Relaxed structures from a DFT study of these cases:
- SiH3(NSi2H6) adsorbed on bare TiN(100)
- the reaction SiH3(NSi2H6) → SiH3* + NSi2H6* on bare TiN(100)
- the reaction SiH3(NSi2H6) → SiH2(NSi2H6)* + H* on bare TiN(100)

They can include metastable forms and reference structures, such as a clean host or a free molecule. Learned potentials proposed many of the starting structures, and made any amorphous part.

A slab (H9N53Si3Ti52), relaxed in r2SCAN+rVV10 with the first 52 atoms held:
117
Lattice="10.77 0 0 0 10.77 0 0 0 25" pbc="T T F"
N 0 0 6
Ti 2.071 0.414 6
N 4.142 0.828 6
Ti 6.214 1.243 6
N 8.285 1.657 6
Ti 10.356 2.071 6
N 1.657 2.485 6
Ti 3.728 2.9 6
N 5.799 3.314 6
Ti 7.87 3.728 6
N 9.942 4.142 6
Ti 1.243 4.557 6
N 3.314 4.971 6
Ti 5.385 5.385 6
N 7.456 5.799 6
Ti 9.527 6.214 6
N 0.828 6.628 6
Ti 2.9 7.042 6
N 4.971 7.456 6
Ti 7.042 7.87 6
N 9.113 8.285 6
Ti 0.414 8.699 6
N 2.485 9.113 6
Ti 4.557 9.527 6
N 6.628 9.942 6
Ti 8.699 10.356 6
Ti 0 0 8.112
N 2.071 0.414 8.112
Ti 4.142 0.828 8.112
N 6.214 1.243 8.112
Ti 8.285 1.657 8.112
N 10.356 2.071 8.112
Ti 1.657 2.485 8.112
N 3.728 2.9 8.112
Ti 5.799 3.314 8.112
N 7.87 3.728 8.112
Ti 9.942 4.142 8.112
N 1.243 4.557 8.112
Ti 3.314 4.971 8.112
N 5.385 5.385 8.112
Ti 7.456 5.799 8.112
N 9.527 6.214 8.112
Ti 0.828 6.628 8.112
N 2.9 7.042 8.112
Ti 4.971 7.456 8.112
N 7.042 7.87 8.112
Ti 9.113 8.285 8.112
N 0.414 8.699 8.112
Ti 2.485 9.113 8.112
N 4.557 9.527 8.112
Ti 6.628 9.942 8.112
N 8.699 10.356 8.112
Ti 2.059 0.411 10.231
N 4.141 0.829 10.241
Ti 6.223 1.229 10.237
N 8.286 1.66 10.238
Ti 10.357 2.048 10.235
N 1.656 2.485 10.24
Ti 3.726 2.903 10.219
N 5.798 3.314 10.239
Ti 7.868 3.73 10.23
N 9.943 4.141 10.237
Ti 1.246 4.562 10.222
N 3.314 4.972 10.237
Ti 5.386 5.39 10.223
N 7.455 5.801 10.237
Ti 9.526 6.228 10.23
N 0.828 6.629 10.236
Ti 2.892 7.038 10.224
N 4.971 7.458 10.24
Ti 7.053 7.885 10.241
N 9.112 8.285 10.218
Ti 0.398 8.704 10.243
N 2.486 9.112 10.24
Ti 4.571 9.529 10.232
N 6.631 9.943 10.247
N -0.001 10.765 10.246
Ti 8.7 10.353 10.259
Ti 4.12 0.839 12.238
Ti 8.269 1.774 12.235
Ti 1.657 2.501 12.237
Ti 5.778 3.316 12.234
Ti 9.955 4.163 12.229
Ti 3.313 4.972 12.234
Ti 4.964 7.441 12.235
Ti 9.128 8.166 12.249
Ti 2.514 9.106 12.236
Ti 0.096 0.011 12.305
Ti 7.446 5.776 12.261
Ti 0.845 6.624 12.261
Ti 6.532 9.936 12.305
N 2.081 0.421 12.411
N 6.212 1.258 12.385
N 10.351 2.084 12.382
N 3.727 2.906 12.387
N 7.864 3.737 12.398
N 1.25 4.551 12.387
N 5.374 5.386 12.39
N 9.534 6.195 12.363
N 2.904 7.039 12.39
N 7.04 7.863 12.352
N 0.419 8.692 12.353
N 4.548 9.523 12.411
N 8.696 10.373 12.416
H 7.13 9.913 14.197
Si 8.73 10.205 14.159
H 10.321 10.542 14.195
H 7.773 6.095 14.494
H 0.427 6.781 14.481
N 9.073 8.477 14.642
H 8.498 0.605 15.075
Si 7.775 7.419 15.209
H 6.427 8.01 15.151
Si 10.677 7.993 15.206
H 0.922 9.06 15.169
H 8.07 7.055 16.619
H 10.538 7.52 16.608

A slab (H9N53Si3Ti52), relaxed in r2SCAN+rVV10 with the first 52 atoms held:
117
Lattice="10.77 0 0 0 10.77 0 0 0 25" pbc="T T F"
N 0 0 6
Ti 2.071 0.414 6
N 4.142 0.828 6
Ti 6.214 1.243 6
N 8.285 1.657 6
Ti 10.356 2.071 6
N 1.657 2.485 6
Ti 3.728 2.9 6
N 5.799 3.314 6
Ti 7.87 3.728 6
N 9.942 4.142 6
Ti 1.243 4.557 6
N 3.314 4.971 6
Ti 5.385 5.385 6
N 7.456 5.799 6
Ti 9.527 6.214 6
N 0.828 6.628 6
Ti 2.9 7.042 6
N 4.971 7.456 6
Ti 7.042 7.87 6
N 9.113 8.285 6
Ti 0.414 8.699 6
N 2.485 9.113 6
Ti 4.557 9.527 6
N 6.628 9.942 6
Ti 8.699 10.356 6
Ti 0 0 8.112
N 2.071 0.414 8.112
Ti 4.142 0.828 8.112
N 6.214 1.243 8.112
Ti 8.285 1.657 8.112
N 10.356 2.071 8.112
Ti 1.657 2.485 8.112
N 3.728 2.9 8.112
Ti 5.799 3.314 8.112
N 7.87 3.728 8.112
Ti 9.942 4.142 8.112
N 1.243 4.557 8.112
Ti 3.314 4.971 8.112
N 5.385 5.385 8.112
Ti 7.456 5.799 8.112
N 9.527 6.214 8.112
Ti 0.828 6.628 8.112
N 2.9 7.042 8.112
Ti 4.971 7.456 8.112
N 7.042 7.87 8.112
Ti 9.113 8.285 8.112
N 0.414 8.699 8.112
Ti 2.485 9.113 8.112
N 4.557 9.527 8.112
Ti 6.628 9.942 8.112
N 8.699 10.356 8.112
Ti 2.052 0.402 10.233
N 4.138 0.831 10.237
Ti 6.217 1.248 10.216
N 8.286 1.659 10.242
Ti 10.356 2.065 10.24
N 1.656 2.488 10.243
Ti 3.726 2.91 10.224
N 5.8 3.314 10.237
Ti 7.876 3.731 10.224
N 9.943 4.139 10.237
Ti 1.24 4.572 10.232
N 3.312 4.969 10.235
Ti 5.375 5.379 10.224
N 7.458 5.798 10.237
Ti 9.546 6.214 10.237
N 0.826 6.63 10.234
Ti 2.878 7.031 10.239
N 4.97 7.453 10.237
Ti 7.052 7.869 10.229
N 9.114 8.285 10.237
N 2.486 9.109 10.236
Ti 4.546 9.525 10.225
N 6.629 9.943 10.237
Ti 8.723 10.359 10.234
N 0.002 10.767 10.247
Ti 0.416 8.696 10.26
Ti 4.146 0.85 12.229
Ti 8.267 1.658 12.239
Ti 1.67 2.502 12.237
Ti 5.799 3.314 12.234
Ti 7.447 5.779 12.23
Ti 5 7.447 12.23
Ti 8.997 8.276 12.237
Ti 2.598 9.135 12.238
Ti 6.604 9.955 12.23
Ti 10.759 0.099 12.313
Ti 9.933 4.118 12.272
Ti 3.33 4.968 12.272
Ti 0.839 6.524 12.297
N 2.086 0.416 12.374
N 6.212 1.249 12.385
N 10.351 2.077 12.408
N 3.736 2.895 12.386
N 7.86 3.727 12.387
N 1.249 4.539 12.36
N 5.389 5.383 12.388
N 9.515 6.219 12.353
N 2.907 7.052 12.354
N 7.03 7.866 12.398
N 4.568 9.534 12.397
N 8.685 10.352 12.375
N 0.416 8.683 12.477
Si 0.406 8.786 14.219
H 0.087 10.389 14.207
H 10.143 4.429 14.442
H 3.023 5.151 14.427
N 0.806 6.761 14.533
H 1.746 9.083 14.83
H 9.841 8.556 14.866
Si 10.277 5.768 15.134
Si 2.387 6.335 15.124
H 8.952 6.427 15.086
H 3.362 7.448 15.087
H 10.546 5.379 16.545
H 2.288 5.859 16.531

A slab (H9N53Si3Ti52), relaxed in r2SCAN+rVV10 with the first 52 atoms held:
117
Lattice="10.77 0 0 0 10.77 0 0 0 25" pbc="T T F"
N 0 0 6
Ti 2.071 0.414 6
N 4.142 0.828 6
Ti 6.214 1.243 6
N 8.285 1.657 6
Ti 10.356 2.071 6
N 1.657 2.485 6
Ti 3.728 2.9 6
N 5.799 3.314 6
Ti 7.87 3.728 6
N 9.942 4.142 6
Ti 1.243 4.557 6
N 3.314 4.971 6
Ti 5.385 5.385 6
N 7.456 5.799 6
Ti 9.527 6.214 6
N 0.828 6.628 6
Ti 2.9 7.042 6
N 4.971 7.456 6
Ti 7.042 7.87 6
N 9.113 8.285 6
Ti 0.414 8.699 6
N 2.485 9.113 6
Ti 4.557 9.527 6
N 6.628 9.942 6
Ti 8.699 10.356 6
Ti 0 0 8.112
N 2.071 0.414 8.112
Ti 4.142 0.828 8.112
N 6.214 1.243 8.112
Ti 8.285 1.657 8.112
N 10.356 2.071 8.112
Ti 1.657 2.485 8.112
N 3.728 2.9 8.112
Ti 5.799 3.314 8.112
N 7.87 3.728 8.112
Ti 9.942 4.142 8.112
N 1.243 4.557 8.112
Ti 3.314 4.971 8.112
N 5.385 5.385 8.112
Ti 7.456 5.799 8.112
N 9.527 6.214 8.112
Ti 0.828 6.628 8.112
N 2.9 7.042 8.112
Ti 4.971 7.456 8.112
N 7.042 7.87 8.112
Ti 9.113 8.285 8.112
N 0.414 8.699 8.112
Ti 2.485 9.113 8.112
N 4.557 9.527 8.112
Ti 6.628 9.942 8.112
N 8.699 10.356 8.112
Ti 2.056 0.412 10.232
N 4.142 0.83 10.24
Ti 6.23 1.236 10.243
N 8.286 1.657 10.218
Ti 10.345 2.057 10.242
N 1.657 2.484 10.24
Ti 3.734 2.903 10.223
N 5.799 3.312 10.236
Ti 7.872 3.714 10.23
N 9.943 4.141 10.237
Ti 1.242 4.551 10.223
N 3.314 4.97 10.237
Ti 5.384 5.381 10.222
N 7.455 5.799 10.237
Ti 9.529 6.212 10.23
N 0.83 6.628 10.239
Ti 2.901 7.039 10.218
N 4.972 7.456 10.24
Ti 7.041 7.893 10.234
N 9.112 8.283 10.239
Ti 0.404 8.713 10.236
N 2.486 9.113 10.241
Ti 4.569 9.531 10.232
N 6.629 9.945 10.246
N 10.767 10.768 10.247
Ti 8.698 10.36 10.259
Ti 4.114 0.836 12.235
Ti 8.268 1.774 12.25
Ti 1.665 2.501 12.235
Ti 3.314 4.97 12.234
Ti 7.442 5.779 12.229
Ti 0.849 6.625 12.233
Ti 4.97 7.439 12.237
Ti 9.129 8.167 12.235
Ti 2.508 9.102 12.238
Ti 0.096 0.006 12.305
Ti 5.782 3.319 12.261
Ti 9.952 4.165 12.262
Ti 6.532 9.928 12.305
N 2.08 0.418 12.411
N 6.208 1.25 12.353
N 10.358 2.079 12.352
N 3.724 2.902 12.389
N 7.863 3.746 12.362
N 1.253 4.556 12.39
N 5.378 5.39 12.387
N 9.533 6.205 12.399
N 2.901 7.036 12.386
N 7.047 7.858 12.383
N 0.416 8.683 12.384
N 4.546 9.521 12.412
N 8.702 10.339 12.416
H 10.267 0.03 14.197
H 7.078 10.167 14.196
Si 8.669 10.505 14.159
H 6.203 3.162 14.485
H 9.627 3.847 14.488
N 8.324 1.464 14.64
H 8.901 9.332 15.071
H 5.703 0.88 15.16
H 0.199 1.931 15.155
Si 6.72 1.946 15.206
Si 9.621 2.524 15.206
H 6.856 2.408 16.611
H 9.321 2.894 16.613

A slab (H9N53Si3Ti52), relaxed in r2SCAN+rVV10 with the first 52 atoms held:
117
Lattice="10.77 0 0 0 10.77 0 0 0 25" pbc="T T F"
N 0 0 6
Ti 2.071 0.414 6
N 4.142 0.828 6
Ti 6.214 1.243 6
N 8.285 1.657 6
Ti 10.356 2.071 6
N 1.657 2.485 6
Ti 3.728 2.9 6
N 5.799 3.314 6
Ti 7.87 3.728 6
N 9.942 4.142 6
Ti 1.243 4.557 6
N 3.314 4.971 6
Ti 5.385 5.385 6
N 7.456 5.799 6
Ti 9.527 6.214 6
N 0.828 6.628 6
Ti 2.9 7.042 6
N 4.971 7.456 6
Ti 7.042 7.87 6
N 9.113 8.285 6
Ti 0.414 8.699 6
N 2.485 9.113 6
Ti 4.557 9.527 6
N 6.628 9.942 6
Ti 8.699 10.356 6
Ti 0 0 8.112
N 2.071 0.414 8.112
Ti 4.142 0.828 8.112
N 6.214 1.243 8.112
Ti 8.285 1.657 8.112
N 10.356 2.071 8.112
Ti 1.657 2.485 8.112
N 3.728 2.9 8.112
Ti 5.799 3.314 8.112
N 7.87 3.728 8.112
Ti 9.942 4.142 8.112
N 1.243 4.557 8.112
Ti 3.314 4.971 8.112
N 5.385 5.385 8.112
Ti 7.456 5.799 8.112
N 9.527 6.214 8.112
Ti 0.828 6.628 8.112
N 2.9 7.042 8.112
Ti 4.971 7.456 8.112
N 7.042 7.87 8.112
Ti 9.113 8.285 8.112
N 0.414 8.699 8.112
Ti 2.485 9.113 8.112
N 4.557 9.527 8.112
Ti 6.628 9.942 8.112
N 8.699 10.356 8.112
N 0 0.001 10.24
Ti 2.072 0.417 10.224
N 4.142 0.829 10.242
Ti 6.211 1.253 10.232
N 8.284 1.66 10.24
Ti 10.354 2.079 10.231
N 1.658 2.488 10.242
Ti 3.735 2.905 10.233
N 5.799 3.315 10.226
Ti 7.863 3.741 10.24
N 9.939 4.142 10.24
Ti 1.239 4.557 10.23
N 3.316 4.972 10.244
N 7.455 5.797 10.236
Ti 9.513 6.203 10.245
N 0.828 6.626 10.242
Ti 2.911 7.042 10.234
N 4.971 7.453 10.237
Ti 7.037 7.852 10.243
N 9.113 8.282 10.24
Ti 0.417 8.695 10.223
N 2.487 9.113 10.241
Ti 4.56 9.522 10.23
N 6.629 9.94 10.238
Ti 8.7 10.354 10.221
Ti 5.399 5.382 10.254
Ti 0.002 0.001 12.234
Ti 4.14 0.824 12.235
Ti 8.292 1.65 12.231
Ti 1.658 2.484 12.237
Ti 3.303 4.971 12.238
Ti 0.834 6.633 12.235
Ti 9.122 8.295 12.232
Ti 2.483 9.114 12.236
Ti 6.63 9.957 12.227
Ti 5.799 3.3 12.254
Ti 9.943 4.144 12.259
Ti 7.453 5.796 12.291
Ti 4.97 7.469 12.261
N 2.071 0.415 12.39
N 6.217 1.233 12.388
N 10.359 2.066 12.392
N 3.721 2.897 12.393
N 7.878 3.721 12.36
N 1.246 4.558 12.397
N 5.376 5.383 12.389
N 9.529 6.221 12.391
N 2.894 7.044 12.396
N 7.047 7.879 12.377
N 0.416 8.702 12.393
N 4.556 9.536 12.392
N 8.702 10.357 12.392
H 6.104 3.258 14.32
H 5.299 7.562 14.482
H 9.577 4.299 14.553
N 7.293 5.74 14.72
H 7.591 8.414 14.995
H 9.75 6.694 15.144
Si 6.108 4.495 15.154
H 4.762 5.103 15.238
Si 6.611 7.319 15.152
Si 8.953 5.456 15.264
H 6.478 3.98 16.499
H 6.251 7.24 16.6
H 8.913 5.057 16.697

A slab (H9N53Si3Ti52), relaxed in r2SCAN+rVV10 with the first 52 atoms held:
117
Lattice="10.77 0 0 0 10.77 0 0 0 25" pbc="T T F"
N 0 0 6
Ti 2.071 0.414 6
N 4.142 0.828 6
Ti 6.214 1.243 6
N 8.285 1.657 6
Ti 10.356 2.071 6
N 1.657 2.485 6
Ti 3.728 2.9 6
N 5.799 3.314 6
Ti 7.87 3.728 6
N 9.942 4.142 6
Ti 1.243 4.557 6
N 3.314 4.971 6
Ti 5.385 5.385 6
N 7.456 5.799 6
Ti 9.527 6.214 6
N 0.828 6.628 6
Ti 2.9 7.042 6
N 4.971 7.456 6
Ti 7.042 7.87 6
N 9.113 8.285 6
Ti 0.414 8.699 6
N 2.485 9.113 6
Ti 4.557 9.527 6
N 6.628 9.942 6
Ti 8.699 10.356 6
Ti 0 0 8.112
N 2.071 0.414 8.112
Ti 4.142 0.828 8.112
N 6.214 1.243 8.112
Ti 8.285 1.657 8.112
N 10.356 2.071 8.112
Ti 1.657 2.485 8.112
N 3.728 2.9 8.112
Ti 5.799 3.314 8.112
N 7.87 3.728 8.112
Ti 9.942 4.142 8.112
N 1.243 4.557 8.112
Ti 3.314 4.971 8.112
N 5.385 5.385 8.112
Ti 7.456 5.799 8.112
N 9.527 6.214 8.112
Ti 0.828 6.628 8.112
N 2.9 7.042 8.112
Ti 4.971 7.456 8.112
N 7.042 7.87 8.112
Ti 9.113 8.285 8.112
N 0.414 8.699 8.112
Ti 2.485 9.113 8.112
N 4.557 9.527 8.112
Ti 6.628 9.942 8.112
N 8.699 10.356 8.112
N 0.001 0.002 10.242
Ti 2.069 0.422 10.227
N 4.14 0.831 10.24
Ti 6.211 1.244 10.221
N 8.288 1.66 10.24
Ti 10.366 2.091 10.239
N 1.654 2.49 10.245
Ti 3.708 2.916 10.241
N 5.797 3.316 10.243
Ti 7.879 3.73 10.226
N 9.947 4.144 10.245
N 3.311 4.967 10.221
Ti 5.365 5.384 10.229
N 7.458 5.799 10.241
Ti 9.554 6.204 10.24
N 0.828 6.625 10.222
N 4.968 7.454 10.246
Ti 7.045 7.87 10.22
N 9.117 8.283 10.242
Ti 0.422 8.683 10.231
N 2.486 9.11 10.247
Ti 4.555 9.521 10.22
N 6.627 9.942 10.237
Ti 8.7 10.361 10.221
Ti 1.25 4.567 10.291
Ti 2.884 7.016 10.286
Ti 4.151 0.829 12.231
Ti 8.284 1.652 12.233
Ti 5.809 3.309 12.232
Ti 7.452 5.802 12.229
Ti 4.984 7.465 12.243
Ti 9.104 8.29 12.233
Ti 2.489 9.13 12.242
Ti 6.629 9.946 12.231
Ti 10.764 10.766 12.232
Ti 1.659 2.468 12.283
Ti 9.924 4.14 12.283
Ti 3.33 4.963 12.296
Ti 0.817 6.641 12.296
N 2.075 0.403 12.381
N 6.216 1.242 12.388
N 10.346 2.058 12.385
N 3.745 2.882 12.371
N 7.859 3.725 12.378
N 1.226 4.531 12.391
N 5.406 5.388 12.372
N 9.505 6.223 12.371
N 2.923 7.076 12.427
N 7.042 7.875 12.389
N 0.407 8.719 12.372
N 4.563 9.534 12.386
N 8.697 10.356 12.388
H 3.371 4.996 14.206
H 0.831 6.69 14.206
H 1.757 2.22 14.427
H 9.658 4.133 14.425
Si 2.114 5.864 14.537
H 2.787 6.87 15.404
N 1.293 4.632 15.51
Si 2.021 3.075 15.641
Si 10.345 4.706 15.639
H 3.488 3.144 15.816
H 9.845 6.087 15.813
H 1.396 2.322 16.756
H 9.888 3.84 16.753

A slab (H9N53Si3Ti52), relaxed in r2SCAN+rVV10 with the first 52 atoms held:
117
Lattice="10.77 0 0 0 10.77 0 0 0 25" pbc="T T F"
N 0 0 6
Ti 2.071 0.414 6
N 4.142 0.828 6
Ti 6.214 1.243 6
N 8.285 1.657 6
Ti 10.356 2.071 6
N 1.657 2.485 6
Ti 3.728 2.9 6
N 5.799 3.314 6
Ti 7.87 3.728 6
N 9.942 4.142 6
Ti 1.243 4.557 6
N 3.314 4.971 6
Ti 5.385 5.385 6
N 7.456 5.799 6
Ti 9.527 6.214 6
N 0.828 6.628 6
Ti 2.9 7.042 6
N 4.971 7.456 6
Ti 7.042 7.87 6
N 9.113 8.285 6
Ti 0.414 8.699 6
N 2.485 9.113 6
Ti 4.557 9.527 6
N 6.628 9.942 6
Ti 8.699 10.356 6
Ti 0 0 8.112
N 2.071 0.414 8.112
Ti 4.142 0.828 8.112
N 6.214 1.243 8.112
Ti 8.285 1.657 8.112
N 10.356 2.071 8.112
Ti 1.657 2.485 8.112
N 3.728 2.9 8.112
Ti 5.799 3.314 8.112
N 7.87 3.728 8.112
Ti 9.942 4.142 8.112
N 1.243 4.557 8.112
Ti 3.314 4.971 8.112
N 5.385 5.385 8.112
Ti 7.456 5.799 8.112
N 9.527 6.214 8.112
Ti 0.828 6.628 8.112
N 2.9 7.042 8.112
Ti 4.971 7.456 8.112
N 7.042 7.87 8.112
Ti 9.113 8.285 8.112
N 0.414 8.699 8.112
Ti 2.485 9.113 8.112
N 4.557 9.527 8.112
Ti 6.628 9.942 8.112
N 8.699 10.356 8.112
Ti 2.058 0.404 10.236
N 4.142 0.83 10.239
Ti 6.219 1.242 10.223
N 8.286 1.657 10.24
Ti 10.357 2.057 10.232
N 1.657 2.486 10.241
Ti 3.731 2.901 10.218
N 5.8 3.314 10.237
Ti 7.867 3.735 10.223
N 9.94 4.142 10.24
Ti 1.239 4.568 10.231
N 3.314 4.972 10.24
Ti 5.389 5.384 10.222
N 7.457 5.799 10.236
Ti 9.533 6.23 10.243
N 0.824 6.629 10.246
Ti 2.877 7.042 10.234
N 4.97 7.455 10.238
Ti 7.056 7.872 10.231
N 9.113 8.286 10.219
N 2.488 9.112 10.238
Ti 4.558 9.529 10.231
N 6.629 9.943 10.237
Ti 8.714 10.346 10.242
N 0.002 10.767 10.247
Ti 0.412 8.698 10.256
Ti 4.145 0.849 12.234
Ti 8.269 1.665 12.235
Ti 1.668 2.508 12.238
Ti 5.8 3.314 12.234
Ti 9.934 4.114 12.235
Ti 3.33 4.97 12.237
Ti 4.991 7.443 12.23
Ti 2.603 9.129 12.236
Ti 10.764 0.096 12.304
Ti 7.451 5.782 12.26
Ti 0.841 6.531 12.303
Ti 8.995 8.269 12.25
Ti 6.605 9.952 12.261
N 2.087 0.416 12.384
N 6.214 1.253 12.39
N 10.351 2.08 12.411
N 3.734 2.901 12.387
N 7.867 3.725 12.39
N 1.249 4.546 12.411
N 5.38 5.378 12.387
N 9.52 6.208 12.353
N 2.911 7.046 12.383
N 7.024 7.863 12.364
N 0.431 8.702 12.412
N 4.565 9.533 12.4
N 8.692 10.358 12.352
H 0.608 7.08 14.195
Si 0.274 8.669 14.155
H 10.748 10.266 14.198
H 7.615 6.209 14.495
H 6.931 9.624 14.502
N 9.316 8.327 14.643
H 1.47 8.9 15.04
H 8.847 0.203 15.152
H 9.897 5.706 15.164
Si 8.833 6.724 15.212
Si 8.258 9.623 15.213
H 8.376 6.862 16.619
H 7.9 9.33 16.625

A slab (H9N53Si3Ti52), relaxed in r2SCAN+rVV10 with the first 52 atoms held:
117
Lattice="10.77 0 0 0 10.77 0 0 0 25" pbc="T T F"
N 0 0 6
Ti 2.071 0.414 6
N 4.142 0.828 6
Ti 6.213 1.243 6
N 8.285 1.657 6
Ti 10.356 2.071 6
N 1.657 2.485 6
Ti 3.728 2.9 6
N 5.799 3.314 6
Ti 7.87 3.728 6
N 9.941 4.142 6
Ti 1.243 4.557 6
N 3.314 4.971 6
Ti 5.385 5.385 6
N 7.456 5.799 6
Ti 9.527 6.213 6
N 0.828 6.628 6
Ti 2.9 7.042 6
N 4.971 7.456 6
Ti 7.042 7.87 6
N 9.113 8.285 6
Ti 0.414 8.699 6
N 2.485 9.113 6
Ti 4.557 9.527 6
N 6.628 9.941 6
Ti 8.699 10.356 6
Ti 0 0 8.112
N 2.071 0.414 8.112
Ti 4.142 0.828 8.112
N 6.213 1.243 8.112
Ti 8.285 1.657 8.112
N 10.356 2.071 8.112
Ti 1.657 2.485 8.112
N 3.728 2.9 8.112
Ti 5.799 3.314 8.112
N 7.87 3.728 8.112
Ti 9.941 4.142 8.112
N 1.243 4.557 8.112
Ti 3.314 4.971 8.112
N 5.385 5.385 8.112
Ti 7.456 5.799 8.112
N 9.527 6.213 8.112
Ti 0.828 6.628 8.112
N 2.9 7.042 8.112
Ti 4.971 7.456 8.112
N 7.042 7.87 8.112
Ti 9.113 8.285 8.112
N 0.414 8.699 8.112
Ti 2.485 9.113 8.112
N 4.557 9.527 8.112
Ti 6.628 9.941 8.112
N 8.699 10.356 8.112
N 10.769 0 10.241
Ti 2.06 0.417 10.229
N 4.143 0.832 10.238
Ti 6.237 1.256 10.243
Ti 10.331 2.069 10.241
N 1.654 2.487 10.237
Ti 3.739 2.904 10.223
N 5.802 3.314 10.233
Ti 7.873 3.709 10.229
N 9.94 4.142 10.234
Ti 1.237 4.553 10.222
N 3.314 4.969 10.236
Ti 5.388 5.373 10.222
N 7.457 5.795 10.241
Ti 9.527 6.213 10.239
N 0.827 6.625 10.24
Ti 2.896 7.037 10.214
N 4.974 7.454 10.236
Ti 7.06 7.884 10.233
N 9.111 8.286 10.233
Ti 0.392 8.697 10.236
N 2.484 9.113 10.237
Ti 4.566 9.534 10.224
N 6.628 9.947 10.239
N 8.286 1.654 10.254
Ti 8.698 10.361 10.265
Ti 0.115 0.016 12.239
Ti 4.112 0.839 12.233
Ti 1.668 2.507 12.231
Ti 3.314 4.971 12.232
Ti 7.44 5.782 12.231
Ti 0.851 6.625 12.236
Ti 4.968 7.437 12.228
Ti 2.509 9.1 12.23
Ti 6.512 9.927 12.237
Ti 5.774 3.32 12.277
N 7.862 3.753 12.341
Ti 9.955 4.174 12.278
Ti 9.129 8.166 12.275
N 2.079 0.42 12.398
N 6.205 1.234 12.359
Ti 8.27 1.771 12.361
N 10.367 2.066 12.356
N 3.721 2.903 12.384
N 1.256 4.559 12.381
N 5.376 5.393 12.381
N 9.534 6.203 12.402
N 2.902 7.037 12.384
N 7.028 7.87 12.377
N 0.428 8.701 12.378
N 4.546 9.522 12.396
N 8.7 10.351 12.539
Si 8.761 10.057 14.243
H 9.064 8.528 14.268
H 5.942 3.215 14.372
H 9.848 4.001 14.374
N 8.262 1.792 14.533
H 9.986 10.53 14.945
H 7.455 10.027 14.955
H 5.78 0.956 15.143
H 0.104 1.98 15.138
Si 6.696 2.126 15.129
Si 9.577 2.704 15.13
H 6.734 2.693 16.506
H 9.326 3.207 16.509
